Relaxed surfaces of CdPAs (I212121)

Miller indices refer to the conventional cell with roughly a = 7.7 Å, b = 7.7 Å, c = 4.5 Å. A slab's termination, or an adsorbate's site, needn't be the most stable one. Unless it was free, the lattice is the bulk crystal's, which may come from another functional.

A (110) slab (12 As, 12 Cd and 12 P atoms), relaxed in r2SCAN:
36
Lattice="4.5951 0 0 0 11.1782 0 0 0 31.1087" pbc="T T F"
Cd 1.696 7.407 7.751
As 2.357 0.607 8.838
P 1.056 2.522 8.959
As 4.484 6.026 8.967
P 3.607 8.2 9.108
Cd 0.639 10.156 9.981
Cd 2.706 4.079 10.102
P 3.392 0.505 10.938
P 1.199 6.081 10.917
As 0.03 2.494 11.061
As 2.299 8.152 11.061
Cd 4.075 6.903 12.746
Cd 1.771 1.324 12.793
As 2.3 5.7 14.445
As 0.008 0.118 14.515
P 3.45 2.135 14.637
P 1.161 7.732 14.567
Cd 0.538 3.908 15.554
Cd 2.834 9.497 15.554
P 1.161 0.084 16.542
P 3.45 5.681 16.471
As 0.008 7.698 16.594
As 2.3 2.115 16.664
Cd 1.771 6.492 18.315
Cd 4.075 0.913 18.363
As 0.03 5.321 20.048
As 2.299 10.842 20.047
P 1.199 1.735 20.191
P 3.392 7.31 20.17
Cd 2.706 3.737 21.007
Cd 0.639 8.838 21.128
P 3.607 10.793 22.001
As 4.484 1.789 22.141
P 1.056 5.294 22.15
As 2.357 7.208 22.271
Cd 1.696 0.409 23.358
